Relaxed structures from a DFT study of the etch step (*N)2(*NH)SiF + HCl(g) → (*N)(*NH)SiClF + *NH (HCl breaking the Si-N back bond (to *N)) on β-Si3N4(0001) with 6.0 NH2 and 6.0 NH per nm²

They can include metastable forms and reference structures, such as a clean host or a free molecule. Learned potentials proposed many of the starting structures, and made any amorphous part.

A slab (ClFH44N68Si45), relaxed in r2SCAN+rVV10 with the first 60 atoms held:
159
Lattice="13.1581 0 0 -6.5791 11.3953 0 0 0 25" pbc="T T F"
H 10.907 0.976 6
H 6.859 1.361 6
H 1.971 1.461 6
H 4.328 4.775 6
H 0.28 5.159 6
H 8.55 5.26 6
H -2.251 8.573 6
H 6.859 8.958 6
H 1.971 9.058 6
H 4.546 1.866 6.36
H -0.657 2.727 6.36
H 9.269 3.005 6.359
H -2.033 5.664 6.36
H 5.922 6.525 6.36
H 2.689 6.803 6.359
H 4.546 9.463 6.36
H -0.657 10.323 6.36
H -3.89 10.602 6.359
N 8.772 0 7.197
Si 10.487 0.212 7.197
Si 7.731 1.379 7.197
Si 1.52 2.207 7.197
N -0.203 2.392 7.197
N 4.609 2.426 7.197
N 8.752 2.779 7.197
N 2.193 3.798 7.197
Si 3.908 4.011 7.197
Si 1.152 5.177 7.197
Si 8.099 6.006 7.197
N -1.97 6.225 7.197
N 6.376 6.191 7.197
N 2.173 6.577 7.197
N -4.386 7.597 7.197
Si -2.672 7.809 7.197
Si 7.731 8.975 7.197
Si 1.52 9.804 7.197
N -0.203 9.989 7.197
N 4.609 10.023 7.197
N -4.406 10.375 7.197
N 4.386 0 8.649
N 10.985 1.02 8.649
N 1.97 1.372 8.649
N 6.783 1.406 8.649
Si 5.059 1.591 8.649
Si -1.152 2.42 8.649
Si 9.251 3.586 8.649
N -2.193 3.799 8.649
N 4.406 4.818 8.649
N 0.203 5.205 8.649
N 8.549 5.171 8.649
Si -1.52 5.389 8.649
Si 5.427 6.218 8.649
Si 2.672 7.384 8.649
N 4.386 7.597 8.649
N -2.173 8.617 8.649
N 1.97 8.969 8.649
N 6.782 9.003 8.649
Si 5.059 9.188 8.649
Si -1.152 10.017 8.649
Si -3.908 11.183 8.649
N 8.773 0.001 10.13
Si 10.493 0.199 10.103
Si 7.739 1.391 10.102
Si 1.507 2.216 10.085
N -0.218 2.39 10.098
N 4.616 2.414 10.096
N 8.762 2.793 10.096
N 2.192 3.803 10.125
Si 3.914 4.002 10.102
Si 1.158 5.194 10.102
Si 8.085 6.006 10.102
N -1.961 6.211 10.095
N 6.36 6.187 10.095
N 2.18 6.593 10.096
N -4.386 7.596 10.128
Si -2.666 7.797 10.103
Si 7.737 8.983 10.102
Si 1.506 9.805 10.103
N -0.219 9.99 10.095
N 4.617 10.01 10.094
N -4.401 10.388 10.095
N 1.971 1.386 11.533
N 10.99 1.001 11.559
N 6.795 1.418 11.556
Si 5.076 1.584 11.553
Si -1.165 2.403 11.561
Si 9.248 3.604 11.559
N 4.408 4.801 11.558
N 0.216 5.217 11.558
N 8.535 5.177 11.557
Si -1.505 5.389 11.56
Si 5.417 6.207 11.559
Si 2.667 7.403 11.558
N 4.386 7.596 11.649
N -2.173 8.603 11.555
N 1.952 8.975 11.557
N 6.794 9.009 11.554
Si 5.076 9.183 11.557
Si -1.165 10.003 11.557
Si -3.912 11.193 11.555
N 4.385 0 11.651
N -2.188 3.797 11.658
Si 1.537 2.244 12.945
N 4.558 2.457 12.932
N 8.751 2.727 12.938
N 6.422 6.214 12.94
N -2.016 6.261 12.937
N 2.17 6.53 12.941
N -0.158 10.012 12.937
N 4.563 10.05 12.936
N -4.439 10.347 12.934
Si 10.475 0.224 13.024
Si 7.724 1.364 13.019
N -0.149 2.401 12.951
Si 3.901 4.034 13.027
Si 1.138 5.173 13.026
Si 8.119 6.014 13.02
Si -2.686 7.835 13.024
Si 7.717 8.97 13.024
Si 1.537 9.804 13.023
N 8.769 0 13.183
N 2.192 3.804 13.168
N -4.39 7.606 13.178
H 9.505 2.684 13.623
H -0.474 3.098 13.623
H -2.425 5.63 13.626
H 2.92 6.492 13.631
H 6.084 6.894 13.622
H 4.167 9.416 13.629
H -0.519 10.657 13.637
H 4.342 1.833 13.7
H -3.781 10.425 13.704
F 2.014 1.416 14.264
N 10.91 1.129 14.429
N 6.73 1.314 14.438
N 4.325 4.918 14.439
N 0.147 5.07 14.429
N 8.686 5.184 14.426
N -2.24 8.723 14.436
N 6.717 8.883 14.431
N 2.095 8.978 14.432
H 11.889 1.317 14.586
H 6.172 2.131 14.64
H 8.377 4.234 14.565
H 5.296 5.147 14.588
H -0.526 5.803 14.596
H 1.78 8.031 14.584
H -1.257 8.886 14.597
H 6.084 9.655 14.585
H 10.454 0.831 15.28
H 7.227 1.017 15.266
H 3.864 4.624 15.29
H 0.623 4.79 15.276
H 8.634 5.719 15.281
H -2.705 8.425 15.282
H 7.226 8.664 15.276
H 2.066 9.52 15.283
H 2.137 2.38 15.773
Cl 2.21 3.09 16.859

A slab (ClFH44N68Si45), relaxed in r2SCAN+rVV10 with the first 60 atoms held:
159
Lattice="13.1581 0 0 -6.5791 11.3953 0 0 0 25" pbc="T T F"
H 10.907 0.976 6
H 6.859 1.361 6
H 1.971 1.461 6
H 4.328 4.775 6
H 0.28 5.159 6
H 8.55 5.26 6
H -2.251 8.573 6
H 6.859 8.958 6
H 1.971 9.058 6
H 4.546 1.866 6.36
H -0.657 2.727 6.36
H 9.269 3.005 6.359
H -2.033 5.664 6.36
H 5.922 6.525 6.36
H 2.689 6.803 6.359
H 4.546 9.463 6.36
H -0.657 10.323 6.36
H -3.89 10.602 6.359
N 8.772 0 7.197
Si 10.487 0.212 7.197
Si 7.731 1.379 7.197
Si 1.52 2.207 7.197
N -0.203 2.392 7.197
N 4.609 2.426 7.197
N 8.752 2.779 7.197
N 2.193 3.798 7.197
Si 3.908 4.011 7.197
Si 1.152 5.177 7.197
Si 8.099 6.006 7.197
N -1.97 6.225 7.197
N 6.376 6.191 7.197
N 2.173 6.577 7.197
N -4.386 7.597 7.197
Si -2.672 7.809 7.197
Si 7.731 8.975 7.197
Si 1.52 9.804 7.197
N -0.203 9.989 7.197
N 4.609 10.023 7.197
N -4.406 10.375 7.197
N 4.386 0 8.649
N 10.985 1.02 8.649
N 1.97 1.372 8.649
N 6.783 1.406 8.649
Si 5.059 1.591 8.649
Si -1.152 2.42 8.649
Si 9.251 3.586 8.649
N -2.193 3.799 8.649
N 4.406 4.818 8.649
N 0.203 5.205 8.649
N 8.549 5.171 8.649
Si -1.52 5.389 8.649
Si 5.427 6.218 8.649
Si 2.672 7.384 8.649
N 4.386 7.597 8.649
N -2.173 8.617 8.649
N 1.97 8.969 8.649
N 6.782 9.003 8.649
Si 5.059 9.188 8.649
Si -1.152 10.017 8.649
Si -3.908 11.183 8.649
N 8.772 0.001 10.13
Si 10.493 0.2 10.103
Si 7.739 1.391 10.102
Si 1.507 2.215 10.086
N -0.218 2.391 10.099
N 4.615 2.414 10.096
N 8.762 2.793 10.096
N 2.193 3.803 10.125
Si 3.915 4.001 10.102
Si 1.158 5.194 10.101
Si 8.086 6.006 10.102
N -1.961 6.21 10.095
N 6.36 6.187 10.095
N 2.181 6.593 10.096
N -4.386 7.596 10.127
Si -2.666 7.796 10.102
Si 7.737 8.984 10.103
Si 1.505 9.806 10.102
N -0.22 9.99 10.095
N 4.617 10.01 10.095
N -4.401 10.389 10.096
N 1.97 1.387 11.535
N 10.989 1.001 11.558
N 6.793 1.418 11.555
Si 5.074 1.583 11.553
Si -1.163 2.401 11.563
Si 9.249 3.602 11.559
N 4.41 4.801 11.558
N 0.216 5.217 11.556
N 8.536 5.176 11.556
Si -1.505 5.387 11.56
Si 5.418 6.208 11.559
Si 2.668 7.405 11.558
N -2.173 8.602 11.554
N 1.952 8.975 11.556
N 6.794 9.01 11.554
Si 5.076 9.185 11.558
Si -1.165 10.003 11.557
Si -3.915 11.193 11.558
N 4.383 -0.001 11.653
N -2.187 3.795 11.659
N 4.386 7.597 11.65
Si 1.54 2.245 12.949
N 4.556 2.456 12.933
N 8.749 2.727 12.938
N 6.422 6.213 12.942
N -2.014 6.259 12.937
N 2.169 6.532 12.94
N -0.158 10.011 12.936
N 4.564 10.054 12.937
N -4.438 10.345 12.94
Si 10.473 0.227 13.024
Si 7.723 1.364 13.018
N -0.147 2.394 12.955
Si 3.9 4.032 13.024
Si 1.138 5.174 13.022
Si 8.12 6.012 13.02
Si -2.685 7.832 13.023
Si 7.716 8.966 13.025
Si 1.536 9.804 13.021
N 8.766 -0.001 13.178
N 2.192 3.807 13.167
N -4.388 7.604 13.176
H 9.504 2.678 13.623
H -0.479 3.085 13.63
H -2.425 5.628 13.625
H 2.917 6.498 13.632
H 6.09 6.901 13.619
H 4.176 9.421 13.635
H -0.516 10.658 13.635
H 4.32 1.831 13.694
H -3.755 10.394 13.691
F 2.035 1.416 14.256
N 10.891 1.139 14.429
N 6.728 1.31 14.435
N 4.329 4.917 14.437
N 0.143 5.072 14.425
N 8.689 5.185 14.425
N -2.24 8.721 14.433
N 6.713 8.869 14.428
N 2.095 8.98 14.431
H 11.87 1.311 14.606
H 6.161 2.123 14.631
H 8.383 4.234 14.567
H 5.3 5.152 14.579
H -0.528 5.807 14.592
H 1.776 8.036 14.589
H -1.259 8.892 14.596
H 6.087 9.645 14.591
H 10.438 0.819 15.274
H 7.229 1.023 15.266
H 3.882 4.615 15.291
H 0.614 4.789 15.272
H 8.639 5.722 15.28
H -2.712 8.437 15.28
H 7.231 8.668 15.274
H 2.078 9.526 15.281
H 1.125 0.593 15.59
Cl 0.525 0.246 16.686

A slab (ClFH44N68Si45), relaxed in r2SCAN+rVV10 with the first 60 atoms held:
159
Lattice="13.1581 0 0 -6.5791 11.3953 0 0 0 25" pbc="T T F"
H 10.907 0.976 6
H 6.859 1.361 6
H 1.971 1.461 6
H 4.328 4.775 6
H 0.28 5.159 6
H 8.55 5.26 6
H -2.251 8.573 6
H 6.859 8.958 6
H 1.971 9.058 6
H 4.546 1.866 6.36
H -0.657 2.727 6.36
H 9.269 3.005 6.359
H -2.033 5.664 6.36
H 5.922 6.525 6.36
H 2.689 6.803 6.359
H 4.546 9.463 6.36
H -0.657 10.323 6.36
H -3.89 10.602 6.359
N 8.772 0 7.197
Si 10.487 0.212 7.197
Si 7.731 1.379 7.197
Si 1.52 2.207 7.197
N -0.203 2.392 7.197
N 4.609 2.426 7.197
N 8.752 2.779 7.197
N 2.193 3.798 7.197
Si 3.908 4.011 7.197
Si 1.152 5.177 7.197
Si 8.099 6.006 7.197
N -1.97 6.225 7.197
N 6.376 6.191 7.197
N 2.173 6.577 7.197
N -4.386 7.597 7.197
Si -2.672 7.809 7.197
Si 7.731 8.975 7.197
Si 1.52 9.804 7.197
N -0.203 9.989 7.197
N 4.609 10.023 7.197
N -4.406 10.375 7.197
N 4.386 0 8.649
N 10.985 1.02 8.649
N 1.97 1.372 8.649
N 6.783 1.406 8.649
Si 5.059 1.591 8.649
Si -1.152 2.42 8.649
Si 9.251 3.586 8.649
N -2.193 3.799 8.649
N 4.406 4.818 8.649
N 0.203 5.205 8.649
N 8.549 5.171 8.649
Si -1.52 5.389 8.649
Si 5.427 6.218 8.649
Si 2.672 7.384 8.649
N 4.386 7.597 8.649
N -2.173 8.617 8.649
N 1.97 8.969 8.649
N 6.782 9.003 8.649
Si 5.059 9.188 8.649
Si -1.152 10.017 8.649
Si -3.908 11.183 8.649
N 8.773 0.001 10.129
Si 10.493 0.199 10.103
Si 7.739 1.391 10.102
Si 1.507 2.216 10.085
N -0.218 2.391 10.098
N 4.616 2.414 10.096
N 8.762 2.793 10.096
N 2.192 3.803 10.125
Si 3.914 4.001 10.102
Si 1.158 5.194 10.102
Si 8.085 6.006 10.102
N -1.961 6.211 10.095
N 6.36 6.187 10.095
N 2.18 6.593 10.096
N -4.386 7.596 10.127
Si -2.666 7.797 10.103
Si 7.737 8.983 10.103
Si 1.506 9.805 10.103
N -0.22 9.99 10.095
N 4.617 10.01 10.094
N -4.401 10.388 10.095
N 1.971 1.386 11.533
N 10.99 1.001 11.559
N 6.795 1.418 11.556
Si 5.076 1.584 11.553
Si -1.165 2.403 11.561
Si 9.248 3.604 11.559
N 4.409 4.801 11.558
N 0.216 5.217 11.558
N 8.535 5.177 11.557
Si -1.505 5.389 11.56
Si 5.417 6.206 11.559
Si 2.667 7.403 11.558
N 4.386 7.596 11.649
N -2.173 8.603 11.555
N 1.952 8.975 11.557
N 6.794 9.009 11.554
Si 5.076 9.183 11.557
Si -1.165 10.003 11.557
Si -3.912 11.193 11.556
N 4.385 0 11.652
N -2.188 3.797 11.658
Si 1.537 2.243 12.945
N 4.558 2.457 12.932
N 8.751 2.727 12.938
N 6.422 6.213 12.941
N -2.016 6.261 12.937
N 2.17 6.529 12.941
N -0.157 10.012 12.937
N 4.563 10.05 12.936
N -4.44 10.348 12.935
Si 10.475 0.225 13.024
Si 7.724 1.364 13.019
N -0.149 2.4 12.951
Si 3.901 4.034 13.027
Si 1.137 5.173 13.026
Si 8.119 6.014 13.02
Si -2.686 7.835 13.024
Si 7.717 8.97 13.025
Si 1.537 9.804 13.023
N 8.769 0 13.184
N 2.192 3.803 13.168
N -4.39 7.606 13.178
H 9.505 2.685 13.624
H -0.475 3.096 13.623
H -2.423 5.631 13.627
H 2.919 6.492 13.632
H 6.084 6.893 13.622
H 4.169 9.416 13.63
H -0.518 10.656 13.637
H 4.341 1.833 13.699
H -3.782 10.426 13.705
F 2.014 1.415 14.263
N 10.91 1.129 14.43
N 6.729 1.313 14.437
N 4.324 4.917 14.44
N 0.146 5.07 14.429
N 8.686 5.185 14.426
N -2.24 8.723 14.436
N 6.717 8.883 14.431
N 2.096 8.978 14.432
H 11.889 1.314 14.59
H 6.17 2.13 14.639
H 8.376 4.235 14.568
H 5.295 5.146 14.589
H -0.526 5.804 14.597
H 1.78 8.031 14.585
H -1.257 8.885 14.598
H 6.086 9.656 14.588
H 10.45 0.832 15.279
H 7.226 1.017 15.266
H 3.865 4.619 15.29
H 0.623 4.789 15.276
H 8.637 5.722 15.28
H -2.707 8.427 15.282
H 7.225 8.66 15.276
H 2.068 9.52 15.283
H 2.144 2.373 15.773
Cl 2.216 3.087 16.856

A slab (ClFH44N68Si45), relaxed in r2SCAN+rVV10 with the first 60 atoms held:
159
Lattice="13.1581 0 0 -6.5791 11.3953 0 0 0 25" pbc="T T F"
H 10.907 0.976 6
H 6.859 1.361 6
H 1.971 1.461 6
H 4.328 4.775 6
H 0.28 5.159 6
H 8.55 5.26 6
H -2.251 8.573 6
H 6.859 8.958 6
H 1.971 9.058 6
H 4.546 1.866 6.36
H -0.657 2.727 6.36
H 9.269 3.005 6.359
H -2.033 5.664 6.36
H 5.922 6.525 6.36
H 2.689 6.803 6.359
H 4.546 9.463 6.36
H -0.657 10.323 6.36
H -3.89 10.602 6.359
N 8.772 0 7.197
Si 10.487 0.212 7.197
Si 7.731 1.379 7.197
Si 1.52 2.207 7.197
N -0.203 2.392 7.197
N 4.609 2.426 7.197
N 8.752 2.779 7.197
N 2.193 3.798 7.197
Si 3.908 4.011 7.197
Si 1.152 5.177 7.197
Si 8.099 6.006 7.197
N -1.97 6.225 7.197
N 6.376 6.191 7.197
N 2.173 6.577 7.197
N -4.386 7.597 7.197
Si -2.672 7.809 7.197
Si 7.731 8.975 7.197
Si 1.52 9.804 7.197
N -0.203 9.989 7.197
N 4.609 10.023 7.197
N -4.406 10.375 7.197
N 4.386 0 8.649
N 10.985 1.02 8.649
N 1.97 1.372 8.649
N 6.783 1.406 8.649
Si 5.059 1.591 8.649
Si -1.152 2.42 8.649
Si 9.251 3.586 8.649
N -2.193 3.799 8.649
N 4.406 4.818 8.649
N 0.203 5.205 8.649
N 8.549 5.171 8.649
Si -1.52 5.389 8.649
Si 5.427 6.218 8.649
Si 2.672 7.384 8.649
N 4.386 7.597 8.649
N -2.173 8.617 8.649
N 1.97 8.969 8.649
N 6.782 9.003 8.649
Si 5.059 9.188 8.649
Si -1.152 10.017 8.649
Si -3.908 11.183 8.649
N 8.775 0.012 10.137
Si 10.499 0.21 10.113
Si 7.735 1.397 10.103
Si 1.51 2.209 10.092
N -0.214 2.391 10.114
N 4.627 2.423 10.091
N 8.766 2.79 10.095
Si 3.909 4.003 10.11
Si 1.156 5.195 10.117
Si 8.079 5.992 10.107
N -1.963 6.206 10.092
N 6.351 6.159 10.103
N 2.182 6.593 10.087
N 8.769 7.58 10.13
Si -2.668 7.79 10.099
Si 7.741 8.971 10.097
Si 1.509 9.816 10.097
N -0.216 9.989 10.094
N 4.622 10.019 10.093
N -4.394 10.365 10.078
N 2.188 3.8 10.16
N 2.02 1.336 11.46
Si 5.066 1.585 11.548
Si 2.698 7.427 11.518
N 1.968 8.989 11.544
N 6.801 9.004 11.547
Si 5.091 9.185 11.545
Si -3.895 11.155 11.536
N 11.004 0.999 11.587
N 6.788 1.437 11.561
Si -1.128 2.4 11.588
Si 9.262 3.595 11.554
N -2.176 3.787 11.643
N 4.356 4.8 11.588
N 8.53 5.158 11.559
N 0.22 5.254 11.583
Si -1.507 5.384 11.556
Si 5.403 6.188 11.566
N 4.408 7.603 11.618
N -2.171 8.591 11.551
Si -1.158 9.991 11.557
N -2.177 11.384 11.658
H 2.521 1.958 12.085
N 4.441 2.455 12.895
N 8.765 2.711 12.934
N -2.069 6.243 12.912
N 6.412 6.194 12.942
N 2.24 6.565 12.89
N -0.154 9.987 12.938
N 4.568 10.033 12.935
N -4.394 10.278 12.901
Si 10.466 0.194 13.031
Si 7.72 1.359 13.018
Si 8.108 5.99 13.022
Si -2.708 7.825 13.014
Si 7.717 8.949 13.017
Si 1.539 9.787 13.022
N -0.276 2.401 13.105
Si 3.818 4.044 13.069
Si 1.11 5.332 13.08
N 8.753 7.58 13.187
N 2.179 11.387 13.182
N 2.083 3.896 13.385
H 4.196 1.819 13.645
H -2.447 5.615 13.619
H 2.929 6.607 13.634
H 6.074 6.866 13.631
H 4.182 9.389 13.624
H -0.515 10.636 13.634
H 9.478 2.74 13.656
H -3.719 10.334 13.656
H -1.059 2.419 13.766
Si 1.098 2.688 14.04
N 6.698 1.326 14.41
N 8.659 5.155 14.436
H -0.529 6.325 14.369
N -2.239 8.692 14.431
N 6.717 8.88 14.426
N 2.091 8.962 14.436
N 10.896 1.004 14.515
N 4.351 4.885 14.462
N 0.247 5.692 14.512
H 6.081 2.109 14.574
H 8.296 4.226 14.595
H 5.329 5.089 14.594
H 1.719 8.041 14.632
H -1.257 8.871 14.579
H 6.079 9.648 14.575
H 11.819 0.841 14.896
Cl 2.226 1.169 14.884
H 10.211 0.861 15.245
H -0.009 4.974 15.169
H 7.132 1.024 15.27
H 3.849 4.729 15.322
H 8.614 5.709 15.28
H -2.69 8.388 15.282
H 7.232 8.677 15.272
H 2.087 9.531 15.271
F 0.42 3.116 15.448

A slab (ClFH44N68Si45), relaxed in r2SCAN+rVV10 with the first 60 atoms held:
159
Lattice="13.1581 0 0 -6.5791 11.3953 0 0 0 25" pbc="T T F"
H 10.907 0.976 6
H 6.859 1.361 6
H 1.971 1.461 6
H 4.328 4.775 6
H 0.28 5.159 6
H 8.55 5.26 6
H -2.251 8.573 6
H 6.859 8.958 6
H 1.971 9.058 6
H 4.546 1.866 6.36
H -0.657 2.727 6.36
H 9.269 3.005 6.359
H -2.033 5.664 6.36
H 5.922 6.525 6.36
H 2.689 6.803 6.359
H 4.546 9.463 6.36
H -0.657 10.323 6.36
H -3.89 10.602 6.359
N 8.772 0 7.197
Si 10.487 0.212 7.197
Si 7.731 1.379 7.197
Si 1.52 2.207 7.197
N -0.203 2.392 7.197
N 4.609 2.426 7.197
N 8.752 2.779 7.197
N 2.193 3.798 7.197
Si 3.908 4.011 7.197
Si 1.152 5.177 7.197
Si 8.099 6.006 7.197
N -1.97 6.225 7.197
N 6.376 6.191 7.197
N 2.173 6.577 7.197
N -4.386 7.597 7.197
Si -2.672 7.809 7.197
Si 7.731 8.975 7.197
Si 1.52 9.804 7.197
N -0.203 9.989 7.197
N 4.609 10.023 7.197
N -4.406 10.375 7.197
N 4.386 0 8.649
N 10.985 1.02 8.649
N 1.97 1.372 8.649
N 6.783 1.406 8.649
Si 5.059 1.591 8.649
Si -1.152 2.42 8.649
Si 9.251 3.586 8.649
N -2.193 3.799 8.649
N 4.406 4.818 8.649
N 0.203 5.205 8.649
N 8.549 5.171 8.649
Si -1.52 5.389 8.649
Si 5.427 6.218 8.649
Si 2.672 7.384 8.649
N 4.386 7.597 8.649
N -2.173 8.617 8.649
N 1.97 8.969 8.649
N 6.782 9.003 8.649
Si 5.059 9.188 8.649
Si -1.152 10.017 8.649
Si -3.908 11.183 8.649
N 8.771 0.016 10.135
Si 10.494 0.214 10.111
Si 7.729 1.401 10.106
Si 1.509 2.207 10.102
N -0.22 2.409 10.119
N 4.598 2.413 10.09
N 8.765 2.792 10.098
Si 3.9 4.003 10.109
Si 1.154 5.196 10.119
Si 8.076 5.988 10.107
N -1.963 6.209 10.091
N 6.349 6.159 10.102
N 2.181 6.595 10.088
N 8.767 7.571 10.13
Si -2.672 7.793 10.097
Si 7.747 8.964 10.091
Si 1.509 9.819 10.094
N -0.215 9.99 10.092
N 4.62 10.024 10.092
N -4.349 10.321 10.063
N 2.183 3.8 10.152
N 1.92 1.27 11.47
Si 2.698 7.435 11.515
N -2.177 8.599 11.55
N 1.967 8.996 11.542
N 6.803 9.013 11.542
Si 5.093 9.189 11.542
Si -1.161 9.997 11.55
Si -3.884 11.14 11.522
N 10.993 1.009 11.584
N 6.775 1.449 11.56
Si 5.045 1.6 11.559
Si -1.146 2.417 11.584
Si 9.256 3.6 11.557
N 4.352 4.802 11.583
N 8.527 5.162 11.561
N 0.218 5.262 11.588
Si -1.508 5.396 11.558
Si 5.398 6.188 11.563
N 4.409 7.609 11.614
N -2.182 11.392 11.641
N -2.182 3.8 11.657
H 1.11 1.175 12.077
N 4.45 2.46 12.916
N 8.757 2.713 12.934
N 6.411 6.198 12.937
N -2.073 6.254 12.914
N 2.241 6.589 12.893
N -0.163 9.992 12.933
N 4.573 10.044 12.934
N -4.418 10.303 12.901
Si 10.448 0.195 13.023
Si 7.704 1.365 13.018
Si 8.104 5.999 13.02
Si -2.71 7.836 13.015
Si 7.712 8.955 13.016
Si 1.53 9.791 13.019
N -0.229 2.32 13.069
Si 3.804 4.037 13.059
Si 1.109 5.361 13.088
N 8.751 7.589 13.186
N 2.167 11.394 13.17
N 2.072 3.929 13.393
H 4.059 1.803 13.583
H -2.439 5.623 13.624
H 2.944 6.606 13.626
H 6.06 6.851 13.636
H 4.18 9.399 13.62
H -0.518 10.647 13.628
H -0.988 2.113 13.741
H 9.429 2.817 13.685
H -3.758 10.383 13.667
Si 1.106 2.714 14.034
N 6.691 1.318 14.408
N 4.333 4.911 14.444
N 8.643 5.159 14.439
H -0.54 6.35 14.38
N -2.247 8.706 14.431
N 6.717 8.881 14.426
N 2.089 8.98 14.436
N 10.934 0.986 14.505
H 5.995 2.04 14.532
N 0.241 5.722 14.515
H 8.221 4.258 14.616
H 5.319 5.062 14.589
H 1.73 8.056 14.64
H -1.266 8.89 14.581
H 6.069 9.637 14.583
Cl 2.221 1.203 14.921
H 11.755 0.63 14.976
H 10.197 1.112 15.183
H 0.003 5.004 15.179
H 7.107 1.033 15.282
H 3.834 4.727 15.302
H 8.615 5.73 15.274
H -2.702 8.41 15.282
H 7.228 8.663 15.271
H 2.087 9.557 15.266
F 0.386 3.137 15.42

A slab (ClFH44N68Si45), relaxed in r2SCAN+rVV10 with the first 60 atoms held:
159
Lattice="13.1581 0 0 -6.5791 11.3953 0 0 0 25" pbc="T T F"
H 10.907 0.976 6
H 6.859 1.361 6
H 1.971 1.461 6
H 4.328 4.775 6
H 0.28 5.159 6
H 8.55 5.26 6
H -2.251 8.573 6
H 6.859 8.958 6
H 1.971 9.058 6
H 4.546 1.866 6.36
H -0.657 2.727 6.36
H 9.268 3.005 6.359
H -2.033 5.664 6.36
H 5.922 6.525 6.36
H 2.69 6.803 6.359
H 4.546 9.463 6.36
H -0.657 10.323 6.36
H -3.89 10.602 6.359
N 8.772 0 7.197
Si 10.487 0.212 7.197
Si 7.731 1.378 7.197
Si 1.52 2.207 7.197
N -0.203 2.392 7.197
N 4.609 2.426 7.197
N 8.752 2.779 7.197
N 2.193 3.798 7.197
Si 3.908 4.011 7.197
Si 1.152 5.177 7.197
Si 8.099 6.006 7.197
N -1.97 6.225 7.197
N 6.376 6.19 7.197
N 2.173 6.577 7.197
N -4.386 7.597 7.197
Si -2.672 7.809 7.197
Si 7.731 8.975 7.197
Si 1.52 9.804 7.197
N -0.203 9.989 7.197
N 4.609 10.023 7.197
N -4.406 10.375 7.197
N 4.386 0 8.649
N 10.985 1.02 8.649
N 1.97 1.372 8.649
N 6.782 1.406 8.649
Si 5.059 1.591 8.649
Si -1.152 2.42 8.649
Si 9.251 3.586 8.649
N -2.193 3.798 8.649
N 4.406 4.818 8.649
N 0.203 5.205 8.649
N 8.549 5.171 8.649
Si -1.52 5.39 8.649
Si 5.427 6.218 8.649
Si 2.672 7.384 8.649
N 4.386 7.597 8.649
N -2.173 8.617 8.649
N 1.97 8.969 8.649
N 6.782 9.003 8.649
Si 5.059 9.188 8.649
Si -1.152 10.017 8.649
Si -3.908 11.183 8.649
N 8.771 0.017 10.136
Si 10.494 0.213 10.111
Si 7.729 1.402 10.106
Si 1.508 2.208 10.102
N -0.22 2.409 10.119
N 4.598 2.414 10.091
N 8.765 2.793 10.099
Si 3.9 4.003 10.11
Si 1.153 5.196 10.119
Si 8.076 5.988 10.107
N -1.963 6.21 10.092
N 6.349 6.158 10.103
N 2.18 6.595 10.088
N 8.767 7.572 10.131
Si -2.673 7.794 10.097
Si 7.746 8.964 10.092
Si 1.509 9.819 10.095
N -0.215 9.991 10.092
N 4.619 10.023 10.092
N -4.35 10.322 10.064
N 2.182 3.8 10.153
N 1.916 1.271 11.474
Si 2.697 7.435 11.517
N -2.177 8.6 11.55
N 1.967 8.996 11.542
N 6.801 9.013 11.541
Si 5.091 9.187 11.54
Si -3.884 11.141 11.523
N 10.995 1.008 11.585
N 6.776 1.449 11.561
Si 5.046 1.601 11.559
Si -1.147 2.418 11.583
Si 9.254 3.6 11.558
N 4.352 4.801 11.583
N 8.526 5.162 11.562
N 0.217 5.262 11.588
Si -1.509 5.397 11.558
Si 5.398 6.187 11.564
N 4.408 7.607 11.614
Si -1.161 9.998 11.55
N -2.182 11.393 11.642
N -2.183 3.8 11.657
H 1.098 1.162 12.069
N 4.452 2.461 12.916
N 8.758 2.714 12.937
N 6.41 6.198 12.938
N -2.074 6.256 12.913
N 2.238 6.589 12.895
N -0.162 9.994 12.933
N 4.57 10.039 12.932
N -4.419 10.304 12.901
Si 10.452 0.193 13.024
Si 7.706 1.365 13.019
Si 8.105 6 13.021
Si -2.711 7.837 13.014
Si 7.71 8.956 13.015
Si 1.531 9.792 13.02
N -0.234 2.33 13.071
Si 3.805 4.038 13.059
Si 1.108 5.358 13.087
N 8.749 -0.001 13.173
N 8.75 7.591 13.184
N 2.074 3.928 13.392
H 4.066 1.805 13.586
H -2.445 5.626 13.621
H 2.942 6.605 13.627
H 6.059 6.85 13.637
H 4.18 9.394 13.619
H -0.518 10.647 13.629
H -0.998 2.161 13.745
H 9.45 2.789 13.675
H -3.76 10.384 13.668
Si 1.11 2.712 14.031
N 6.691 1.318 14.409
N 4.333 4.911 14.445
N 8.65 5.167 14.439
H -0.54 6.349 14.373
N -2.248 8.708 14.43
N 6.715 8.883 14.426
N 2.088 8.98 14.437
N 10.929 0.985 14.508
H 6 2.044 14.535
N 0.236 5.716 14.514
H 8.252 4.255 14.614
H 5.318 5.061 14.594
H 1.731 8.055 14.639
H -1.268 8.889 14.585
H 6.068 9.64 14.583
Cl 2.226 1.202 14.918
H 11.783 0.673 14.952
H 10.199 1.032 15.205
H -0.02 4.994 15.167
H 7.11 1.035 15.282
H 3.83 4.732 15.301
H 8.623 5.733 15.276
H -2.707 8.412 15.28
H 7.226 8.665 15.271
H 2.083 9.555 15.268
F 0.388 3.131 15.418
